Relaxed structures from a DFT study of one impact of a neutral 50 eV Ar atom on bare monoclinic HfO2(-111); incident along the normal, aimed at a point 0.1 Å from the highest atom, on a line that passes 0.10 Å from O at the top and 1.82 Å from Hf 0.9 Å below the top

They can include metastable forms, forms that only their symmetry keeps from distorting, and reference structures, such as a clean host or a free molecule. Many lattices were held, and may come from another functional. Learned potentials proposed many of the starting structures, and made any amorphous part.

A slab after an impact (48 Hf and 96 O atoms), relaxed in r2SCAN with the first 27 atoms held:
144
Lattice="11.8704 0 0 -4.9449 11.0328 0 0 0 26" pbc="T T F"
O 7.925 3.174 2
O 2.319 6.852 2
O -3.286 10.529 2
O 10.59 0.416 2.448
O 4.985 4.093 2.448
O -0.62 7.771 2.448
O 4.385 0.5 2.553
O -1.22 4.177 2.553
O 5.045 7.855 2.553
O 8.164 0.628 2.949
Hf 9.442 2.306 2.904
O 2.559 4.306 2.949
Hf 3.837 5.984 2.904
O -3.046 7.983 2.949
Hf -1.768 9.662 2.904
O 1.771 1.988 3.136
O 8.036 5.665 3.136
O 2.431 9.343 3.136
Hf 3.791 2.556 3.16
Hf -1.815 6.234 3.16
Hf 4.451 9.911 3.16
Hf 6.25 0.095 3.445
Hf 0.579 0.316 3.425
Hf 0.645 3.773 3.445
Hf 6.844 3.994 3.425
Hf 6.911 7.45 3.445
Hf 1.239 7.671 3.425
O 5.832 2.098 3.946
O 6.497 9.451 3.939
O 0.225 5.775 3.951
O -0.574 2.204 4.155
O 5.691 5.881 4.154
O 0.087 9.562 4.159
O 8.524 3.06 4.503
O 2.915 6.74 4.499
O -2.686 10.429 4.496
O 3.726 2.9 5.124
O -1.878 6.569 5.133
O 4.39 10.256 5.123
O 6.64 0.164 5.505
O 1.035 3.837 5.506
O 7.306 7.512 5.506
O 0.236 0.263 5.738
O 6.507 3.95 5.741
O 0.897 7.628 5.748
Hf 6.153 9.367 6.039
Hf 5.488 2.027 6.058
Hf -0.122 5.702 6.071
O 4.22 0.414 6.246
O -1.387 4.087 6.245
O 4.877 7.765 6.217
Hf -0.271 2.242 6.283
Hf 5.987 5.924 6.288
Hf 0.38 9.61 6.302
Hf 8.533 3.485 6.503
Hf 2.923 7.173 6.497
O -1.555 9.018 6.545
Hf -2.675 10.843 6.495
O 9.664 1.665 6.594
O 4.049 5.353 6.588
Hf 8.375 0.106 6.764
Hf 2.776 3.776 6.762
Hf -2.811 7.444 6.774
O 1.797 1.81 7.074
O 8.062 5.496 7.082
O 2.436 9.186 7.079
O 7.234 1.925 7.294
O 1.63 5.604 7.295
O -3.971 9.271 7.29
O 4.47 2.862 7.607
O 5.119 10.176 7.595
O -1.129 6.521 7.652
O -0.215 2.677 8.312
O 6.04 6.345 8.33
O 0.392 10.013 8.36
O 8.875 3.572 8.707
O 3.259 7.282 8.69
O -2.325 10.923 8.705
O 8.055 0.024 8.898
O 2.423 3.688 8.897
O -3.13 7.384 8.921
Hf 1.47 1.724 9.21
Hf 7.717 5.414 9.198
Hf 2.088 9.113 9.198
O 0.187 0.137 9.323
O 6.466 3.828 9.361
O 0.841 7.517 9.376
Hf 1.993 5.704 9.52
Hf -3.625 9.374 9.494
Hf 7.539 2.033 9.56
Hf 4.473 3.272 9.627
Hf 5.194 10.559 9.581
O 5.623 1.424 9.724
Hf -1.085 6.951 9.706
O 6.299 8.756 9.749
O 0.035 5.096 9.783
Hf -1.223 3.506 9.854
Hf 4.996 7.128 9.909
Hf -0.596 10.885 9.973
O 9.627 1.524 10.175
O 4.013 5.25 10.16
O -1.592 8.931 10.309
O 3.869 9.038 10.439
O 3.206 1.69 10.457
O 9.464 5.354 10.46
O 0.403 2.479 10.81
O 6.79 6.27 10.843
O 1.202 10.014 10.856
O 2.031 6.207 11.499
O -3.596 9.876 11.491
O 7.635 2.344 11.64
O 4.96 3.328 11.625
O 5.522 10.662 11.727
O -0.785 6.98 11.828
O 10.254 3.375 11.979
O 4.669 7.094 12.015
O -0.899 10.838 12.108
Hf 9.439 1.376 12.243
O 2.327 3.604 12.351
Hf -2.063 5.365 12.525
Hf -1.891 8.893 12.548
Hf 4.273 9.088 12.49
Hf 3.59 1.884 12.683
Hf 0.429 2.993 12.751
Hf 3.633 5.132 12.761
Hf 6.736 6.715 12.781
O -3.12 7.186 12.817
Hf 1.162 10.344 12.82
O 2.385 8.577 13.027
O 3.264 10.942 12.981
Hf 6.275 3.297 13.086
Hf 1.042 6.918 13.051
Hf -4.494 10.595 13.104
O 1.683 1.311 13.199
O 7.982 4.71 13.178
O 5.736 1.277 13.377
O -0.192 4.983 13.401
O 6.14 8.739 13.394
O 11.06 1.404 13.503
O 5.59 5.276 13.533
O -0.056 8.787 13.538
O 4.286 3.273 13.962
O -3.012 9.689 13.988
O 2.473 5.979 14.058
